Relaxed structures from a DFT study of the Σ5 (310)[001] symmetric tilt grain boundary in diamond-cubic Ge

They can include metastable forms and reference structures, such as a clean host or a free molecule. Learned potentials proposed many of the starting structures, and made any amorphous part.

One form of the boundary (Ge68), relaxed in r2SCAN:
68
Lattice="5.6767 0 0 0 8.9756 0 0 0 30.8141" pbc="T T T"
Ge 3.945 8.04 0.028
Ge 2.542 0.879 0.916
Ge 1.107 5.423 0.864
Ge 3.977 2.682 1.765
Ge 5.349 7.165 1.845
Ge 2.56 4.492 2.612
Ge 1.091 8.973 2.705
Ge 5.376 1.831 3.594
Ge 3.954 6.223 3.654
Ge 1.158 3.669 4.419
Ge 2.486 8.001 4.48
Ge 3.862 0.85 5.276
Ge 5.404 5.38 5.49
Ge 2.542 2.681 6.173
Ge 1.1 7.251 6.381
Ge 5.283 0.128 7.105
Ge 4.453 3.875 7.213
Ge 0.665 2.251 7.743
Ge 2.173 6.739 8.556
Ge 4.062 8.362 9.086
Ge 3.232 4.616 9.194
Ge 1.738 2.763 9.918
Ge 0.296 7.169 10.126
Ge 3.111 0.892 10.809
Ge 4.653 5.338 11.023
Ge 0.353 3.514 11.819
Ge 1.68 8.157 11.88
Ge 4.561 1.735 12.645
Ge 3.139 6.318 12.704
Ge 1.747 4.486 13.594
Ge 0.278 0.004 13.687
Ge 3.166 2.678 14.454
Ge 4.538 7.17 14.534
Ge 1.732 0.936 15.435
Ge 0.297 5.367 15.383
Ge 4.57 3.552 16.271
Ge 3.135 8.097 16.323
Ge 1.7 6.293 17.172
Ge 0.328 1.81 17.252
Ge 3.117 4.483 18.019
Ge 4.586 0.002 18.112
Ge 0.301 7.145 19.002
Ge 1.723 2.753 19.061
Ge 4.519 5.307 19.826
Ge 3.191 0.974 19.887
Ge 1.815 8.126 20.683
Ge 0.272 3.595 20.897
Ge 3.135 6.295 21.58
Ge 4.577 1.725 21.788
Ge 0.393 8.848 22.512
Ge 1.223 5.101 22.62
Ge 5.011 6.725 23.15
Ge 3.504 2.237 23.963
Ge 1.615 0.613 24.493
Ge 2.445 4.36 24.601
Ge 3.938 6.213 25.325
Ge 5.38 1.807 25.533
Ge 2.566 8.083 26.216
Ge 1.023 3.638 26.43
Ge 5.324 5.462 27.226
Ge 3.996 0.819 27.287
Ge 2.537 2.657 28.111
Ge 1.115 7.241 28.052
Ge 3.929 4.49 29.001
Ge 5.398 8.971 29.094
Ge 1.138 1.806 29.941
Ge 2.51 6.298 29.861
Ge 5.38 3.609 30.79

One form of the boundary (Ge68), relaxed in r2SCAN:
68
Lattice="5.6767 0 0 0 8.9756 0 0 0 30.6721" pbc="T T T"
Ge 2.129 1.36 0.004
Ge 0.709 5.847 0.004
Ge 3.548 3.128 0.916
Ge 4.967 7.616 0.916
Ge 0.694 0.461 1.796
Ge 2.144 4.949 1.796
Ge 4.921 2.229 2.731
Ge 3.594 6.717 2.731
Ge 0.662 4.04 3.537
Ge 2.176 8.528 3.537
Ge 3.507 1.342 4.566
Ge 5.008 5.83 4.566
Ge 1.985 3.157 5.362
Ge 0.854 7.645 5.362
Ge 5.084 0.41 6.252
Ge 3.431 4.898 6.252
Ge 0.571 2.311 7.229
Ge 2.267 6.799 7.229
Ge 4.257 3.613 8.128
Ge 4.257 8.101 8.128
Ge 2.267 2.311 9.028
Ge 0.571 6.799 9.028
Ge 3.431 0.41 10.005
Ge 5.084 4.898 10.005
Ge 0.854 3.157 10.895
Ge 1.985 7.645 10.895
Ge 5.008 1.342 11.691
Ge 3.507 5.83 11.691
Ge 2.176 4.04 12.719
Ge 0.662 8.528 12.719
Ge 3.594 2.229 13.526
Ge 4.921 6.717 13.526
Ge 2.144 0.461 14.461
Ge 0.694 4.949 14.461
Ge 4.967 3.128 15.34
Ge 3.548 7.616 15.34
Ge 0.709 1.36 16.252
Ge 2.129 5.847 16.252
Ge 3.532 4.027 17.132
Ge 4.983 8.515 17.132
Ge 2.083 2.259 18.067
Ge 0.756 6.746 18.067
Ge 3.501 0.448 18.873
Ge 5.014 4.935 18.873
Ge 0.669 3.145 19.902
Ge 2.169 7.633 19.902
Ge 4.823 1.331 20.698
Ge 3.692 5.819 20.698
Ge 2.246 4.077 21.588
Ge 0.592 8.565 21.588
Ge 3.409 2.177 22.565
Ge 5.106 6.665 22.565
Ge 1.419 0.874 23.464
Ge 1.419 5.362 23.464
Ge 5.106 2.177 24.364
Ge 3.409 6.665 24.364
Ge 0.592 4.077 25.341
Ge 2.246 8.565 25.341
Ge 3.692 1.331 26.231
Ge 4.823 5.819 26.231
Ge 2.169 3.145 27.027
Ge 0.669 7.633 27.027
Ge 5.014 0.448 28.055
Ge 3.501 4.935 28.055
Ge 0.756 2.259 28.862
Ge 2.083 6.746 28.862
Ge 4.983 4.027 29.797
Ge 3.532 8.515 29.797

The boundary's supercell (Ge136), relaxed in r2SCAN:
136
Lattice="5.6767 8.9756 0 -5.6767 8.9756 0 0 0 30.8141" pbc="T T T"
Ge -1.732 8.033 0.03
Ge 3.945 8.033 0.03
Ge 1.107 5.422 0.861
Ge -3.133 9.852 0.917
Ge 2.544 9.853 0.917
Ge 1.107 14.397 0.861
Ge -1.697 2.684 1.765
Ge -0.324 7.166 1.845
Ge -1.697 11.659 1.765
Ge -0.323 16.141 1.845
Ge 2.564 4.498 2.609
Ge 2.564 13.474 2.609
Ge -4.583 8.977 2.705
Ge 1.094 8.977 2.706
Ge -0.297 1.837 3.595
Ge -0.297 10.813 3.594
Ge -1.721 6.231 3.655
Ge -1.721 15.206 3.655
Ge 1.161 3.678 4.416
Ge 1.161 12.654 4.416
Ge -3.185 8.014 4.481
Ge 2.492 8.014 4.481
Ge -1.812 9.84 5.277
Ge 3.865 9.84 5.277
Ge -0.266 5.393 5.488
Ge -0.266 14.369 5.487
Ge -3.13 11.674 6.173
Ge 2.547 11.674 6.173
Ge -4.573 7.268 6.38
Ge 1.104 7.267 6.38
Ge -0.386 9.125 7.104
Ge 5.291 9.125 7.104
Ge -1.221 3.895 7.214
Ge -1.22 12.87 7.213
Ge 0.671 2.277 7.744
Ge 0.67 11.253 7.744
Ge -3.5 6.767 8.554
Ge 2.178 6.767 8.554
Ge -1.609 8.385 9.083
Ge 4.068 8.385 9.084
Ge -2.443 4.639 9.192
Ge -2.443 13.615 9.192
Ge 1.743 2.784 9.917
Ge 1.742 11.759 9.918
Ge 0.301 7.191 10.124
Ge 0.3 16.167 10.125
Ge -2.564 9.885 10.809
Ge 3.113 9.885 10.809
Ge -1.02 5.359 11.02
Ge -1.02 14.334 11.02
Ge 0.354 3.532 11.816
Ge 0.354 12.508 11.816
Ge -3.994 8.173 11.882
Ge 1.682 8.173 11.882
Ge -1.112 10.726 12.642
Ge 4.565 10.726 12.642
Ge -2.536 6.331 12.702
Ge 3.141 6.331 12.702
Ge 1.748 4.497 13.592
Ge 1.748 13.473 13.593
Ge -5.399 8.993 13.688
Ge 0.278 8.993 13.688
Ge -1.139 7.18 14.533
Ge 4.538 7.18 14.533
Ge -2.513 11.661 14.451
Ge 3.164 11.661 14.451
Ge 0.295 5.372 15.38
Ge -3.945 9.918 15.437
Ge 1.732 9.918 15.437
Ge 0.295 14.347 15.38
Ge -1.107 3.554 16.268
Ge -2.544 8.099 16.324
Ge 3.133 8.099 16.324
Ge -1.107 12.53 16.268
Ge -3.98 6.292 17.173
Ge 1.697 6.292 17.172
Ge 0.323 1.81 17.252
Ge 0.324 10.785 17.252
Ge -2.564 4.478 18.016
Ge -2.564 13.453 18.016
Ge -1.094 8.974 18.113
Ge 4.583 8.974 18.112
Ge 0.297 7.139 19.002
Ge 0.297 16.114 19.002
Ge 1.721 2.745 19.062
Ge 1.721 11.721 19.062
Ge -1.161 5.297 19.823
Ge -1.161 14.273 19.823
Ge -2.492 9.937 19.888
Ge 3.185 9.937 19.888
Ge -3.865 8.111 20.684
Ge 1.812 8.111 20.684
Ge 0.266 3.583 20.894
Ge 0.266 12.559 20.895
Ge -2.547 6.277 21.58
Ge 3.13 6.277 21.58
Ge -1.104 10.684 21.787
Ge 4.573 10.684 21.787
Ge -5.291 8.826 22.511
Ge 0.386 8.826 22.511
Ge 1.22 5.081 22.62
Ge 1.221 14.056 22.621
Ge -0.67 6.699 23.151
Ge -0.671 15.674 23.151
Ge -2.178 11.184 23.961
Ge 3.5 11.184 23.961
Ge -4.068 9.566 24.491
Ge 1.609 9.566 24.49
Ge 2.443 4.337 24.599
Ge 2.443 13.312 24.599
Ge -1.742 6.192 25.325
Ge -1.743 15.167 25.324
Ge -0.3 1.785 25.532
Ge -0.301 10.76 25.531
Ge -3.113 8.066 26.216
Ge 2.564 8.067 26.216
Ge 1.02 3.618 26.427
Ge 1.02 12.593 26.427
Ge -0.354 5.443 27.224
Ge -0.354 14.419 27.223
Ge -1.682 9.778 27.289
Ge 3.994 9.778 27.289
Ge -4.565 7.225 28.049
Ge 1.112 7.225 28.049
Ge -3.141 11.62 28.109
Ge 2.536 11.62 28.11
Ge -1.748 4.478 29
Ge -1.748 13.454 28.999
Ge -0.278 8.958 29.095
Ge 5.399 8.958 29.095
Ge -3.164 6.29 29.858
Ge 2.513 6.29 29.858
Ge -4.538 10.772 29.94
Ge 1.139 10.771 29.94
Ge -0.295 3.604 30.787
Ge -0.295 12.579 30.787

The cleaved cell (Ge68), relaxed in r2SCAN with forces of up to 0.15 eV/Å left:
68
Lattice="5.6767 0 0 0 8.9756 0 0 0 43.8141" pbc="T T F"
Ge 2.131 6.677 6.568
Ge 3.845 8.121 7.803
Ge 2.752 4.7 7.901
Ge 1.424 2.58 7.989
Ge 0.354 7.127 8.341
Ge 3.056 1.004 9.178
Ge 4.643 5.303 9.326
Ge 0.4 3.499 10.125
Ge 1.673 8.116 10.189
Ge 4.572 1.76 11.007
Ge 3.114 6.3 11.065
Ge 1.734 4.474 11.944
Ge 0.284 0.016 12.018
Ge 3.163 2.689 12.818
Ge 4.551 7.186 12.873
Ge 0.29 5.379 13.734
Ge 1.746 0.943 13.78
Ge 4.57 3.573 14.629
Ge 3.133 8.105 14.67
Ge 1.703 6.309 15.522
Ge 0.322 1.828 15.593
Ge 3.114 4.507 16.376
Ge 4.592 0.025 16.459
Ge 1.723 2.78 17.407
Ge 0.299 7.174 17.355
Ge 3.185 1.006 18.23
Ge 4.518 5.348 18.186
Ge 1.818 8.164 19.033
Ge 0.269 3.633 19.253
Ge 3.131 6.342 19.944
Ge 4.58 1.767 20.133
Ge 0.389 8.889 20.861
Ge 1.222 5.144 20.979
Ge 5.017 6.766 21.503
Ge 3.504 2.278 22.312
Ge 1.622 0.656 22.835
Ge 2.455 4.402 22.953
Ge 3.941 6.254 23.681
Ge 5.39 1.854 23.87
Ge 2.575 8.12 24.562
Ge 1.027 3.677 24.781
Ge 4.004 0.86 25.628
Ge 5.336 5.494 25.584
Ge 1.121 7.268 26.407
Ge 2.546 2.686 26.46
Ge 5.407 0.02 27.438
Ge 3.929 4.513 27.355
Ge 2.522 6.315 28.221
Ge 1.142 1.821 28.292
Ge 5.388 3.617 29.144
Ge 3.951 8.061 29.185
Ge 1.098 5.43 30.034
Ge 2.554 0.891 30.081
Ge 3.97 2.698 30.941
Ge 5.358 7.177 30.996
Ge 2.56 4.504 31.796
Ge 1.111 8.962 31.87
Ge 5.407 1.812 32.749
Ge 3.949 6.248 32.807
Ge 1.172 3.628 33.625
Ge 2.444 7.987 33.689
Ge 3.878 0.815 34.488
Ge 5.465 5.491 34.636
Ge 2.491 2.639 35.473
Ge 1.421 7.067 35.825
Ge 0.092 0.212 35.913
Ge 4.677 3.633 36.012
Ge 0.714 2.189 37.246

The cleaved cell (Ge68), relaxed in r2SCAN with forces of up to 0.14 eV/Å left:
68
Lattice="5.6767 0 0 0 8.9756 0 0 0 43.8141" pbc="T T F"
Ge 3.581 4.094 7.094
Ge 4.21 8.882 7.117
Ge 5.208 2.176 7.429
Ge 1.786 2.741 8.291
Ge 5.575 7.45 8.577
Ge 4.54 5.279 9.12
Ge 3.036 0.809 9.232
Ge 0.36 3.622 10.174
Ge 1.656 8.014 10.194
Ge 4.536 1.791 10.978
Ge 3.12 6.212 10.994
Ge 0.248 0.023 11.99
Ge 1.753 4.452 12.007
Ge 3.168 2.657 12.845
Ge 4.525 7.163 12.811
Ge 0.281 5.39 13.742
Ge 1.727 0.91 13.77
Ge 4.578 3.565 14.635
Ge 3.124 8.077 14.644
Ge 1.699 6.296 15.53
Ge 0.321 1.81 15.592
Ge 4.582 0.006 16.439
Ge 3.11 4.491 16.378
Ge 1.725 2.758 17.407
Ge 0.293 7.166 17.355
Ge 3.188 0.984 18.225
Ge 4.514 5.334 18.186
Ge 1.814 8.15 19.033
Ge 0.266 3.617 19.249
Ge 3.129 6.328 19.944
Ge 4.579 1.748 20.13
Ge 0.39 8.875 20.863
Ge 1.22 5.127 20.978
Ge 5.016 6.752 21.504
Ge 3.506 2.264 22.31
Ge 1.624 0.639 22.836
Ge 2.455 4.387 22.951
Ge 3.942 6.235 23.684
Ge 5.393 1.84 23.87
Ge 2.578 8.105 24.565
Ge 1.03 3.663 24.781
Ge 4.007 0.846 25.629
Ge 5.334 5.472 25.59
Ge 1.119 7.246 26.407
Ge 2.552 2.678 26.459
Ge 5.411 0.003 27.436
Ge 3.94 4.494 27.375
Ge 2.523 6.298 28.222
Ge 1.146 1.808 28.284
Ge 5.397 3.589 29.171
Ge 3.943 8.053 29.179
Ge 1.117 5.398 30.044
Ge 2.563 0.902 30.072
Ge 3.996 2.675 31.003
Ge 5.353 7.145 30.969
Ge 2.596 4.511 31.824
Ge 1.092 8.939 31.807
Ge 5.401 1.724 32.82
Ge 3.986 6.279 32.836
Ge 1.188 3.527 33.62
Ge 2.484 8.11 33.64
Ge 5.485 5.297 34.582
Ge 3.981 0.791 34.694
Ge 2.946 2.962 35.237
Ge 1.058 7.229 35.523
Ge 3.313 6.664 36.385
Ge 4.312 4.394 36.697
Ge 4.94 8.582 36.721
